Relaxed structures from a DFT study of the etch step (*O)Si(OH)3 + H2O(g) → *OH + Si(OH)4(g) (H2O breaking the last Si-O back bond, with a neighbouring group of the surface as the proton's relay; once the site has reacted with 1 H2O) on α-quartz SiO2(0001) with 9.7 geminal silanols per nm²

They can include metastable forms, forms that only their symmetry keeps from distorting, and reference structures, such as a clean host or a free molecule. Many lattices were held, and may come from another functional. Learned potentials proposed many of the starting structures, and made any amorphous part.

A slab (32 H, 86 O and 35 Si atoms), relaxed in r2SCAN+rVV10 with the first 56 atoms held:
153
Lattice="12.8783 0 0 -6.4392 11.153 0 0 0 27.5" pbc="T T F"
O 4.898 0.035 6
H 0.004 0.703 6.009
O 0.299 1.628 6
H 8.283 2.296 6.009
O 8.578 3.221 6
H 3.683 3.89 6.009
O 3.978 4.815 6
H -0.916 5.483 6.009
O -0.621 6.408 6
H 7.363 7.076 6.009
O 7.658 8.001 6
H 2.764 8.669 6.009
O 3.058 9.595 6
H -1.836 10.263 6.009
H 6.634 0.006 6.192
H 2.035 1.599 6.192
H 10.314 3.192 6.192
H 5.714 4.786 6.192
H 1.115 6.379 6.192
H -3.484 7.972 6.192
H 4.794 9.565 6.192
O 7.541 0.274 6.441
O 2.942 1.867 6.441
O -1.658 3.46 6.441
O 6.621 5.053 6.441
O 2.022 6.647 6.441
O -2.578 8.24 6.441
O 5.701 9.833 6.441
Si 4.106 0.968 7.098
Si -0.493 2.562 7.098
Si 7.786 4.155 7.098
Si 3.187 5.748 7.098
Si -1.413 7.341 7.098
Si 6.866 8.935 7.098
Si 2.267 10.528 7.098
O 9.677 0.513 7.697
O 5.077 2.107 7.697
O 0.478 3.7 7.697
O 8.757 5.293 7.697
O 4.157 6.887 7.697
O -0.442 8.48 7.697
O -5.042 10.073 7.697
O -0.869 1.538 8.291
O 7.41 3.131 8.291
O 2.81 4.724 8.291
O -1.789 6.317 8.291
O 6.49 7.911 8.291
O 1.891 9.504 8.291
O -2.709 11.097 8.291
Si 10.744 0.739 8.89
Si 6.144 2.333 8.89
Si 1.545 3.926 8.89
Si -3.054 5.519 8.89
Si 5.225 7.113 8.89
Si 0.625 8.706 8.89
Si -3.974 10.299 8.89
O 6.551 0.911 9.538
O 2.022 2.503 9.465
O 10.261 4.094 9.5
O 5.722 5.706 9.488
O 1.102 7.279 9.464
O -3.471 8.894 9.497
O 4.826 10.474 9.453
O 10.06 1.568 10.099
O 5.465 3.188 10.081
O 0.883 4.753 10.107
O 9.172 6.375 10.104
O 4.51 7.937 10.072
O -0.062 9.529 10.103
O -4.66 11.14 10.082
Si 4.487 9.44 10.647
Si 1.766 1.478 10.688
Si 10.01 3.06 10.719
Si 5.449 4.672 10.699
Si 0.848 6.256 10.684
Si -3.723 7.869 10.722
Si -0.144 11.011 10.743
O 3.007 9.719 11.216
O 0.318 1.702 11.373
O 8.575 3.246 11.441
O 3.998 4.896 11.377
O -0.597 6.44 11.372
O 7.717 8.111 11.413
O -1.584 11.14 11.485
O 2.923 1.739 11.782
O -1.702 3.311 11.814
O 6.591 4.907 11.816
O 1.989 6.523 11.797
O -2.556 8.09 11.833
O 5.566 9.609 11.826
O 7.446 0.097 11.859
Si 2.371 10.598 12.409
Si 4.159 1.027 12.535
Si -0.407 2.629 12.477
Si 7.854 4.209 12.532
Si 3.292 5.857 12.464
Si -1.281 7.361 12.506
Si 6.925 9.03 12.481
O 9.87 0.551 12.913
O 5.319 2.109 12.905
O -4.971 10.241 12.891
O 0.654 3.729 13.003
O 8.929 5.29 13.047
O 4.342 6.958 12.981
O -0.189 8.433 13.046
H -5.33 10.913 13.49
O 2.079 9.65 13.683
O -0.842 1.77 13.776
O 2.826 5.02 13.776
O -1.751 6.513 13.789
O 6.527 8.164 13.791
H -2.162 9.448 13.753
O 3.646 0.43 13.921
O 7.338 3.419 13.851
Si 10.764 0.872 14.233
Si 6.211 2.328 14.244
Si 1.539 4.188 14.268
Si -3.01 5.649 14.325
Si 5.27 7.284 14.274
Si 0.846 8.784 14.257
O -2.393 9.31 14.679
O 7.089 1.091 14.81
O 5.984 5.975 14.933
O 1.592 7.515 14.932
O 5.036 10.765 14.944
O -2.222 4.39 14.991
H 6.753 0.201 15.084
O 1.563 0.525 15.148
O 2.208 2.941 15.102
H 3.185 2.922 15.091
H 1.697 1.53 15.175
H 8.884 1.579 15.196
O 9.841 1.778 15.234
H 10.24 3.526 15.195
H -0.37 4.864 15.226
H 1.106 6.707 15.202
H 4.625 9.904 15.154
Si -3.3 10.635 15.23
O 0.592 5.048 15.271
H 5.48 5.255 15.329
H 8.011 6.356 15.3
H 3.403 7.915 15.306
O 4.359 8.121 15.338
H -0.919 9.558 15.292
O 0.068 9.706 15.348
O 5.179 2.883 15.409
O 8.969 6.487 15.387
H 0.853 0.191 15.718
H 4.943 2.168 16.03
H -4.106 8.701 15.985
O -4.308 9.637 16.119
O 4.002 0.344 16.375
H 3.862 0.015 17.268

A slab (32 H, 86 O and 35 Si atoms), relaxed in r2SCAN+rVV10 with the first 56 atoms held:
153
Lattice="12.8783 0 0 -6.4392 11.153 0 0 0 27.5" pbc="T T F"
O 4.898 0.035 6
H 0.004 0.703 6.009
O 0.299 1.628 6
H 8.283 2.296 6.009
O 8.578 3.221 6
H 3.683 3.89 6.009
O 3.978 4.815 6
H -0.916 5.483 6.009
O -0.621 6.408 6
H 7.363 7.076 6.009
O 7.658 8.001 6
H 2.764 8.669 6.009
O 3.058 9.595 6
H -1.836 10.263 6.009
H 6.634 0.006 6.192
H 2.035 1.599 6.192
H 10.314 3.192 6.192
H 5.714 4.786 6.192
H 1.115 6.379 6.192
H -3.484 7.972 6.192
H 4.794 9.565 6.192
O 7.541 0.274 6.441
O 2.942 1.867 6.441
O -1.658 3.46 6.441
O 6.621 5.053 6.441
O 2.022 6.647 6.441
O -2.578 8.24 6.441
O 5.701 9.833 6.441
Si 4.106 0.968 7.098
Si -0.493 2.562 7.098
Si 7.786 4.155 7.098
Si 3.187 5.748 7.098
Si -1.413 7.341 7.098
Si 6.866 8.935 7.098
Si 2.267 10.528 7.098
O 9.677 0.513 7.697
O 5.077 2.107 7.697
O 0.478 3.7 7.697
O 8.757 5.293 7.697
O 4.157 6.887 7.697
O -0.442 8.48 7.697
O -5.042 10.073 7.697
O -0.869 1.538 8.291
O 7.41 3.131 8.291
O 2.81 4.724 8.291
O -1.789 6.317 8.291
O 6.49 7.911 8.291
O 1.891 9.504 8.291
O -2.709 11.097 8.291
Si 10.744 0.739 8.89
Si 6.144 2.333 8.89
Si 1.545 3.926 8.89
Si -3.054 5.519 8.89
Si 5.225 7.113 8.89
Si 0.625 8.706 8.89
Si -3.974 10.299 8.89
O 6.604 0.917 9.506
O 2.018 2.503 9.472
O 10.307 4.102 9.486
O 5.704 5.693 9.476
O 1.088 7.294 9.521
O -3.484 8.881 9.472
O 4.782 10.467 9.47
O 10.051 1.566 10.089
O 5.469 3.176 10.089
O 0.866 4.766 10.098
O 9.144 6.366 10.092
O 4.521 7.933 10.085
O -0.057 9.546 10.095
O -4.637 11.137 10.098
Si 1.762 1.478 10.696
Si 10.017 3.061 10.687
Si 5.442 4.668 10.694
Si 0.832 6.251 10.732
Si -3.761 7.866 10.701
Si 4.48 9.431 10.674
Si -0.088 11.03 10.717
O 8.558 3.281 11.341
O 3.012 9.653 11.308
O 4.908 0.072 11.433
O 0.306 1.685 11.36
O 3.993 4.861 11.379
O 7.674 8.126 11.374
O -0.598 6.463 11.459
O 7.488 0.117 11.842
O 2.925 1.772 11.789
O -1.737 3.264 11.828
O 6.59 4.934 11.804
O -2.604 8.096 11.806
O 5.58 9.644 11.824
O 1.984 6.459 11.854
Si 4.243 1.13 12.45
Si 7.902 4.26 12.448
Si -0.425 2.596 12.472
Si 3.28 5.766 12.51
Si -1.335 7.431 12.532
Si 6.94 9.064 12.478
Si 2.359 10.571 12.466
O 5.355 2.242 12.857
O 9.003 5.339 12.918
O -4.955 10.258 12.913
O 9.884 0.499 12.971
O 0.614 3.732 12.958
O 4.333 6.855 13.049
O -0.285 8.539 13.063
O -0.826 1.744 13.791
O 7.481 3.458 13.791
O 2.833 4.86 13.789
O 6.513 8.192 13.781
O 1.962 9.705 13.771
O 3.814 0.458 13.883
O -1.828 6.652 13.865
H -4.974 10.512 13.859
Si 6.238 2.509 14.199
Si 10.779 0.863 14.273
H 3.1 0.979 14.291
Si 1.526 4.033 14.254
Si -3.024 5.639 14.274
Si 5.292 7.273 14.29
Si 0.704 8.847 14.313
H -2.701 10.23 14.838
O 6.984 1.237 14.861
O 2.168 2.679 14.936
O -2.184 4.384 14.877
O 6.046 6.018 14.993
O 1.421 7.551 14.975
O 5.024 10.767 15.045
H 6.596 0.37 15.113
H 10.272 3.532 15.118
H 8.902 1.626 15.222
H -0.337 4.746 15.241
H 5.632 5.149 15.168
H 7.869 6.116 15.191
H 0.982 6.704 15.185
H 4.617 9.882 15.182
O 9.861 1.801 15.251
H 4.365 3.158 15.278
O 5.311 3.359 15.253
O 0.63 4.899 15.306
H 3.41 7.935 15.298
O 4.359 8.153 15.312
O 8.823 6.278 15.358
O -0.07 9.798 15.388
H 1.593 2.109 15.465
O -2.775 9.645 15.624
H -0.998 9.596 15.64
H -6.057 10.784 15.587
O -5.081 10.867 15.555
H 8.411 7.698 16.381
Si -4.139 9.888 16.503
O -4.791 8.468 16.887
O -3.883 10.763 17.848
H -3.669 10.279 18.649

A slab (32 H, 86 O and 35 Si atoms), relaxed in r2SCAN+rVV10 with the first 56 atoms held:
153
Lattice="12.8783 0 0 -6.4392 11.153 0 0 0 27.5" pbc="T T F"
O 4.898 0.035 6
H 0.004 0.703 6.009
O 0.299 1.628 6
H 8.283 2.296 6.009
O 8.578 3.221 6
H 3.683 3.89 6.009
O 3.978 4.815 6
H -0.916 5.483 6.009
O -0.621 6.408 6
H 7.363 7.076 6.009
O 7.658 8.001 6
H 2.764 8.669 6.009
O 3.058 9.595 6
H -1.836 10.263 6.009
H 6.634 0.006 6.192
H 2.035 1.599 6.192
H 10.314 3.192 6.192
H 5.714 4.786 6.192
H 1.115 6.379 6.192
H -3.484 7.972 6.192
H 4.794 9.565 6.192
O 7.541 0.274 6.441
O 2.942 1.867 6.441
O -1.658 3.46 6.441
O 6.621 5.053 6.441
O 2.022 6.647 6.441
O -2.578 8.24 6.441
O 5.701 9.833 6.441
Si 4.106 0.968 7.098
Si -0.493 2.562 7.098
Si 7.786 4.155 7.098
Si 3.187 5.748 7.098
Si -1.413 7.341 7.098
Si 6.866 8.935 7.098
Si 2.267 10.528 7.098
O 9.677 0.513 7.697
O 5.077 2.107 7.697
O 0.478 3.7 7.697
O 8.757 5.293 7.697
O 4.157 6.887 7.697
O -0.442 8.48 7.697
O -5.042 10.073 7.697
O -0.869 1.538 8.291
O 7.41 3.131 8.291
O 2.81 4.724 8.291
O -1.789 6.317 8.291
O 6.49 7.911 8.291
O 1.891 9.504 8.291
O -2.709 11.097 8.291
Si 10.744 0.739 8.89
Si 6.144 2.333 8.89
Si 1.545 3.926 8.89
Si -3.054 5.519 8.89
Si 5.225 7.113 8.89
Si 0.625 8.706 8.89
Si -3.974 10.299 8.89
O 6.645 0.91 9.456
O 2.048 2.529 9.531
O 10.319 4.101 9.472
O 5.684 5.694 9.504
O 1.119 7.3 9.501
O -3.499 8.879 9.482
O 4.783 10.468 9.468
O 10.044 1.57 10.082
O 5.471 3.154 10.107
O 0.847 4.773 10.079
O 9.146 6.36 10.102
O 4.487 7.934 10.064
O -0.065 9.55 10.09
O -4.637 11.142 10.098
Si 1.745 1.475 10.725
Si 9.996 3.068 10.672
Si 5.4 4.651 10.708
Si 0.83 6.259 10.703
Si -3.782 7.859 10.704
Si 4.423 9.429 10.653
Si -0.099 11.052 10.676
O 4.884 0.178 11.312
O 0.258 1.695 11.319
O 8.527 3.32 11.281
O 2.949 9.686 11.258
O 3.936 4.814 11.374
O -0.625 6.507 11.364
O 7.65 8.113 11.379
O 7.433 0.144 11.842
O -1.781 3.275 11.835
O 6.522 4.895 11.848
O 1.958 6.448 11.848
O -2.643 8.111 11.832
O 5.495 9.606 11.833
O 2.838 1.654 11.919
Si 2.324 10.608 12.434
Si 4.159 0.945 12.532
Si -0.467 2.584 12.456
Si 7.834 4.186 12.458
Si 3.239 5.727 12.517
Si -1.334 7.427 12.489
Si 6.846 9.014 12.467
O 9.841 0.548 12.918
O 0.573 3.714 12.949
H -4.2 10.273 12.914
O 8.886 5.275 13.013
O 4.33 6.783 13.043
O -0.282 8.518 13.042
O -5.17 10.287 12.952
O 5.121 2.006 13.263
O -2.726 10.965 13.615
O 7.42 3.24 13.688
O 1.952 9.731 13.738
O -0.857 1.728 13.767
O 2.763 4.855 13.802
O -1.793 6.551 13.764
O 6.464 8.145 13.77
Si 10.745 0.844 14.241
Si 1.427 4.075 14.266
Si -3.067 5.693 14.276
Si 5.266 7.202 14.302
Si 0.742 8.808 14.273
Si 6.235 2.394 14.386
O 1.509 7.51 14.863
O 4.975 10.708 14.928
H -5.357 10.891 14.915
O 7.046 1.15 15.03
O -2.351 4.458 15.046
O 6.095 6.008 15.01
H 1.604 1.882 15.129
O 1.928 2.808 15.146
H 1.042 6.671 15.083
H 4.551 9.853 15.129
O 9.851 1.785 15.238
H 10.152 3.559 15.161
H -0.419 4.886 15.241
O 0.541 5.07 15.216
H 5.77 5.105 15.228
H 7.975 6.513 15.249
O 8.937 6.685 15.235
Si -3.128 10.789 15.198
H 6.619 0.326 15.338
H 8.899 1.561 15.273
H 3.36 7.848 15.259
O 4.314 8.051 15.325
H -3.352 8.453 15.431
O -0.042 9.654 15.424
O 1.777 0.142 15.463
O 5.591 3.431 15.465
O -2.818 9.253 15.604
H -0.939 9.353 15.661
O 4.321 0.563 16.046
H 4.915 3.172 16.122
H 2.819 2.959 16.586
H 3.987 1.204 16.702
O 3.572 2.83 17.21
H 3.338 3.214 18.059

A slab (32 H, 86 O and 35 Si atoms), relaxed in r2SCAN+rVV10 with the first 56 atoms held:
153
Lattice="12.8783 0 0 -6.4392 11.153 0 0 0 27.5" pbc="T T F"
O 4.898 0.035 6
H 0.004 0.703 6.009
O 0.299 1.628 6
H 8.283 2.296 6.009
O 8.578 3.221 6
H 3.683 3.89 6.009
O 3.978 4.815 6
H -0.916 5.483 6.009
O -0.621 6.408 6
H 7.363 7.076 6.009
O 7.658 8.001 6
H 2.764 8.669 6.009
O 3.058 9.595 6
H -1.836 10.263 6.009
H 6.634 0.006 6.192
H 2.035 1.599 6.192
H 10.314 3.192 6.192
H 5.714 4.786 6.192
H 1.115 6.379 6.192
H -3.484 7.972 6.192
H 4.794 9.565 6.192
O 7.541 0.274 6.441
O 2.942 1.867 6.441
O -1.658 3.46 6.441
O 6.621 5.053 6.441
O 2.022 6.647 6.441
O -2.578 8.24 6.441
O 5.701 9.833 6.441
Si 4.106 0.968 7.098
Si -0.493 2.562 7.098
Si 7.786 4.155 7.098
Si 3.187 5.748 7.098
Si -1.413 7.341 7.098
Si 6.866 8.935 7.098
Si 2.267 10.528 7.098
O 9.677 0.513 7.697
O 5.077 2.107 7.697
O 0.478 3.7 7.697
O 8.757 5.293 7.697
O 4.157 6.887 7.697
O -0.442 8.48 7.697
O -5.042 10.073 7.697
O -0.869 1.538 8.291
O 7.41 3.131 8.291
O 2.81 4.724 8.291
O -1.789 6.317 8.291
O 6.49 7.911 8.291
O 1.891 9.504 8.291
O -2.709 11.097 8.291
Si 10.744 0.739 8.89
Si 6.144 2.333 8.89
Si 1.545 3.926 8.89
Si -3.054 5.519 8.89
Si 5.225 7.113 8.89
Si 0.625 8.706 8.89
Si -3.974 10.299 8.89
O 6.616 0.906 9.474
O 2.046 2.528 9.529
O 10.301 4.102 9.485
O 5.707 5.699 9.494
O 1.129 7.298 9.489
O -3.488 8.886 9.491
O 4.786 10.464 9.461
O 10.061 1.576 10.092
O 5.479 3.161 10.106
O 0.851 4.775 10.081
O 9.148 6.365 10.101
O 4.472 7.929 10.057
O -0.063 9.537 10.095
O -4.656 11.143 10.084
Si 4.403 9.426 10.638
Si 1.736 1.473 10.72
Si 10.017 3.071 10.699
Si 5.423 4.66 10.698
Si 0.839 6.265 10.698
Si -3.777 7.862 10.709
Si -0.124 11.036 10.686
O 2.926 9.709 11.22
O 4.847 0.094 11.323
O 0.26 1.707 11.328
O 8.56 3.301 11.354
O 3.959 4.839 11.354
O -0.61 6.532 11.359
O 7.647 8.122 11.369
O -1.737 3.309 11.835
O 6.548 4.901 11.834
O 1.97 6.459 11.842
O 5.454 9.582 11.838
O 7.403 0.141 11.856
O 2.838 1.633 11.904
O -2.649 8.102 11.85
Si 6.828 9.019 12.446
Si 2.314 10.613 12.416
Si 4.123 0.883 12.531
Si -0.435 2.605 12.478
Si 7.837 4.193 12.494
Si 3.265 5.754 12.495
Si -1.324 7.434 12.496
O 9.822 0.561 12.904
O -5.228 10.338 12.879
H -4.257 10.319 12.919
O 0.63 3.702 12.992
O 4.348 6.822 13.016
O 8.878 5.285 13.062
O -0.289 8.535 13.064
O 5.135 1.928 13.211
O -2.804 10.951 13.645
O 7.362 3.285 13.736
O 1.979 9.717 13.714
O -0.878 1.745 13.77
O 2.831 4.866 13.781
O -1.759 6.528 13.759
O 6.488 8.159 13.768
Si 10.72 0.865 14.227
Si 1.523 4.06 14.296
Si -3.033 5.691 14.297
Si 5.272 7.23 14.289
Si 0.759 8.825 14.279
Si 6.161 2.412 14.368
H -5.322 10.681 14.689
O 1.509 7.516 14.868
O 6.071 6.016 15.003
O 4.927 10.745 14.96
O 6.986 1.25 15.131
O 2.131 2.807 15.123
O -2.327 4.448 15.057
H 1.056 6.675 15.103
H 4.524 9.871 15.126
O 9.834 1.821 15.224
H 4.322 3.348 15.22
H 10.164 3.551 15.157
H -0.357 4.865 15.22
H 5.686 5.144 15.227
Si -3.162 10.675 15.232
H 8.882 1.608 15.292
O 5.282 3.399 15.347
O 0.605 5.025 15.253
H 8.053 6.569 15.309
O -3.862 6.702 15.279
H 3.367 7.87 15.258
O 4.318 8.091 15.3
H 6.614 0.383 15.393
O 0.022 9.716 15.424
O -4.761 10.781 15.483
H -3.132 8.394 15.552
O -2.587 9.205 15.613
H -0.871 9.401 15.684
H 1.498 2.414 15.797
O 4.103 0.562 16.158
H 3.69 1.417 16.322
H 0.697 0.759 16.542
O 0.565 1.662 16.89
H -0.387 1.809 16.905

A slab (32 H, 86 O and 35 Si atoms), relaxed in r2SCAN+rVV10 with the first 56 atoms held:
153
Lattice="12.8783 0 0 -6.4392 11.153 0 0 0 27.5" pbc="T T F"
O 4.898 0.035 6
H 0.004 0.703 6.009
O 0.299 1.628 6
H 8.283 2.296 6.009
O 8.578 3.221 6
H 3.683 3.89 6.009
O 3.978 4.815 6
H -0.916 5.483 6.009
O -0.621 6.408 6
H 7.363 7.076 6.009
O 7.658 8.001 6
H 2.764 8.669 6.009
O 3.058 9.595 6
H -1.836 10.263 6.009
H 6.634 0.006 6.192
H 2.035 1.599 6.192
H 10.314 3.192 6.192
H 5.714 4.786 6.192
H 1.115 6.379 6.192
H -3.484 7.972 6.192
H 4.794 9.565 6.192
O 7.541 0.274 6.441
O 2.942 1.867 6.441
O -1.658 3.46 6.441
O 6.621 5.053 6.441
O 2.022 6.647 6.441
O -2.578 8.24 6.441
O 5.701 9.833 6.441
Si 4.106 0.968 7.098
Si -0.493 2.562 7.098
Si 7.786 4.155 7.098
Si 3.187 5.748 7.098
Si -1.413 7.341 7.098
Si 6.866 8.935 7.098
Si 2.267 10.528 7.098
O 9.677 0.513 7.697
O 5.077 2.107 7.697
O 0.478 3.7 7.697
O 8.757 5.293 7.697
O 4.157 6.887 7.697
O -0.442 8.48 7.697
O -5.042 10.073 7.697
O -0.869 1.538 8.291
O 7.41 3.131 8.291
O 2.81 4.724 8.291
O -1.789 6.317 8.291
O 6.49 7.911 8.291
O 1.891 9.504 8.291
O -2.709 11.097 8.291
Si 10.744 0.739 8.89
Si 6.144 2.333 8.89
Si 1.545 3.926 8.89
Si -3.054 5.519 8.89
Si 5.225 7.113 8.89
Si 0.625 8.706 8.89
Si -3.974 10.299 8.89
O 6.645 0.91 9.456
O 2.048 2.529 9.531
O 10.318 4.101 9.471
O 5.685 5.694 9.504
O 1.119 7.3 9.5
O -3.499 8.879 9.483
O 4.782 10.467 9.469
O 10.044 1.57 10.081
O 5.472 3.155 10.108
O 0.846 4.773 10.079
O 9.146 6.359 10.102
O 4.487 7.934 10.064
O -0.065 9.55 10.09
O -4.638 11.143 10.097
Si 1.745 1.476 10.725
Si 9.995 3.068 10.671
Si 5.401 4.652 10.708
Si 0.83 6.259 10.703
Si -3.782 7.858 10.704
Si 4.422 9.429 10.654
Si -0.101 11.053 10.677
O 4.882 0.177 11.311
O 0.258 1.697 11.319
O 8.526 3.32 11.28
O 2.948 9.687 11.259
O 3.937 4.814 11.373
O -0.624 6.509 11.363
O 7.648 8.11 11.378
O 7.431 0.144 11.842
O -1.783 3.275 11.835
O 6.522 4.894 11.849
O 1.959 6.448 11.848
O -2.645 8.109 11.834
O 5.494 9.604 11.833
O 2.837 1.654 11.92
Si 2.322 10.608 12.436
Si 4.158 0.944 12.533
Si -0.468 2.585 12.455
Si 7.835 4.185 12.458
Si 3.238 5.726 12.516
Si -1.335 7.426 12.489
Si 6.845 9.011 12.466
O 9.838 0.549 12.92
O 0.567 3.719 12.95
O -5.17 10.284 12.949
H -4.2 10.268 12.916
O 8.888 5.273 13.014
O 4.331 6.779 13.045
O -0.284 8.519 13.043
O 5.121 2.006 13.262
O -2.727 10.966 13.617
O 7.422 3.237 13.686
O 1.95 9.73 13.739
O -0.857 1.729 13.767
O 2.761 4.853 13.8
O -1.79 6.548 13.764
O 6.465 8.142 13.769
Si 10.745 0.844 14.241
Si 1.427 4.071 14.265
Si -3.064 5.69 14.277
Si 5.266 7.2 14.303
Si 0.74 8.807 14.274
Si 6.235 2.393 14.384
O 1.508 7.508 14.86
O 4.975 10.708 14.925
H -5.359 10.881 14.917
O 7.046 1.147 15.028
O -2.35 4.456 15.049
O 6.094 6.008 15.017
H 1.6 1.873 15.12
O 1.93 2.797 15.134
H 1.044 6.67 15.086
H 4.55 9.853 15.127
O 9.852 1.785 15.241
H 10.153 3.556 15.162
O 0.548 5.061 15.227
H 5.772 5.102 15.227
O 8.94 6.684 15.235
Si -3.129 10.789 15.2
H 6.616 0.327 15.341
H 8.901 1.561 15.278
H -0.411 4.879 15.255
H 7.978 6.511 15.251
H 3.359 7.849 15.258
O 4.313 8.053 15.324
H -3.352 8.452 15.434
O -0.043 9.649 15.428
O 1.774 0.137 15.463
O 5.593 3.43 15.463
O -2.816 9.252 15.605
H -0.942 9.35 15.663
O 4.316 0.565 16.05
H 4.909 3.174 16.114
H 2.818 2.96 16.559
H 3.982 1.204 16.706
O 3.567 2.847 17.194
H 3.335 3.282 18.019

A slab (32 H, 86 O and 35 Si atoms), relaxed in r2SCAN+rVV10 with the first 56 atoms held:
153
Lattice="12.8783 0 0 -6.4392 11.153 0 0 0 27.5" pbc="T T F"
O 4.898 0.035 6
H 0.004 0.703 6.009
O 0.299 1.628 6
H 8.283 2.296 6.009
O 8.578 3.221 6
H 3.683 3.89 6.009
O 3.978 4.815 6
H -0.916 5.483 6.009
O -0.621 6.408 6
H 7.363 7.076 6.009
O 7.658 8.001 6
H 2.764 8.669 6.009
O 3.058 9.595 6
H -1.836 10.263 6.009
H 6.634 0.006 6.192
H 2.035 1.599 6.192
H 10.314 3.192 6.192
H 5.714 4.786 6.192
H 1.115 6.379 6.192
H -3.484 7.972 6.192
H 4.794 9.565 6.192
O 7.541 0.274 6.441
O 2.942 1.867 6.441
O -1.658 3.46 6.441
O 6.621 5.053 6.441
O 2.022 6.647 6.441
O -2.578 8.24 6.441
O 5.701 9.833 6.441
Si 4.106 0.968 7.098
Si -0.493 2.562 7.098
Si 7.786 4.155 7.098
Si 3.187 5.748 7.098
Si -1.413 7.341 7.098
Si 6.866 8.935 7.098
Si 2.267 10.528 7.098
O 9.677 0.513 7.697
O 5.077 2.107 7.697
O 0.478 3.7 7.697
O 8.757 5.293 7.697
O 4.157 6.887 7.697
O -0.442 8.48 7.697
O -5.042 10.073 7.697
O -0.869 1.538 8.291
O 7.41 3.131 8.291
O 2.81 4.724 8.291
O -1.789 6.317 8.291
O 6.49 7.911 8.291
O 1.891 9.504 8.291
O -2.709 11.097 8.291
Si 10.744 0.739 8.89
Si 6.144 2.333 8.89
Si 1.545 3.926 8.89
Si -3.054 5.519 8.89
Si 5.225 7.113 8.89
Si 0.625 8.706 8.89
Si -3.974 10.299 8.89
O 6.608 0.912 9.497
O 2.064 2.534 9.527
O 10.306 4.106 9.492
O 5.708 5.699 9.483
O 1.086 7.287 9.495
O -3.479 8.889 9.488
O 4.79 10.461 9.454
O 10.068 1.571 10.096
O 5.477 3.168 10.099
O 0.855 4.77 10.093
O 9.135 6.376 10.092
O 4.47 7.921 10.057
O -0.057 9.539 10.095
O -4.657 11.15 10.075
Si 4.389 9.421 10.621
Si 1.776 1.474 10.717
Si 10.024 3.067 10.698
Si 5.434 4.664 10.693
Si 0.834 6.26 10.719
Si -3.753 7.873 10.715
Si -0.134 11.029 10.704
O 2.908 9.695 11.185
O 4.839 0.059 11.348
O 0.295 1.701 11.333
O 8.567 3.284 11.352
O 3.98 4.847 11.368
O 7.687 8.189 11.398
O -0.583 6.483 11.463
O -1.722 3.294 11.832
O 6.579 4.928 11.803
O 2.005 6.495 11.813
O -2.607 8.074 11.832
O 5.429 9.575 11.835
O 7.403 0.115 11.874
O 2.86 1.631 11.912
Si 6.829 9.077 12.435
Si 2.309 10.564 12.413
Si -0.414 2.609 12.469
Si 7.863 4.221 12.469
Si 3.286 5.79 12.482
Si 4.152 0.894 12.555
Si -1.339 7.405 12.566
O 9.843 0.489 12.909
O -5.237 10.406 12.886
O 0.656 3.679 13.014
O 8.941 5.299 12.999
O 4.379 6.865 12.983
H 0.629 0.012 13.064
O 5.224 1.983 13.091
O -0.327 8.52 13.148
O -0.815 1.643 13.71
O 7.394 3.368 13.747
O 2.004 9.624 13.684
O 2.83 4.955 13.788
O 6.519 8.182 13.767
O -2.656 11.096 13.797
O -1.818 6.551 13.853
Si 10.768 0.792 14.209
Si 6.2 2.43 14.305
Si 1.596 4.037 14.289
Si -2.974 5.51 14.293
Si 5.298 7.223 14.268
Si 0.741 8.839 14.331
H -4.77 8.569 14.567
O -2.09 4.233 14.775
O -3.859 8.834 14.756
O 6.083 5.981 14.948
O 5.05 10.676 14.899
O 7.049 1.267 15.037
O 2.359 2.791 14.985
O 1.447 7.544 15.002
Si -3.452 10.377 15.008
H 10.362 3.403 15.08
H 4.622 9.824 15.124
H 6.766 0.336 15.22
H 8.916 1.572 15.221
O 9.888 1.711 15.231
H 1.958 1.934 15.24
H -0.287 4.721 15.237
H 5.672 5.113 15.153
H 1.018 6.684 15.186
H 4.341 3.173 15.307
O 5.298 3.36 15.311
O 0.668 4.918 15.31
H 3.411 7.861 15.292
O 4.365 8.069 15.311
H 8.02 6.055 15.379
O 0.103 9.863 15.41
H -5.598 11.018 15.412
O 1.748 0.19 15.506
O 8.982 6.026 15.533
H -0.852 9.894 15.699
O -2.329 10.277 16.199
H -3.273 7.37 16.717
H -2.52 9.511 16.799
O -2.931 7.979 17.399
H -2.522 7.43 18.073
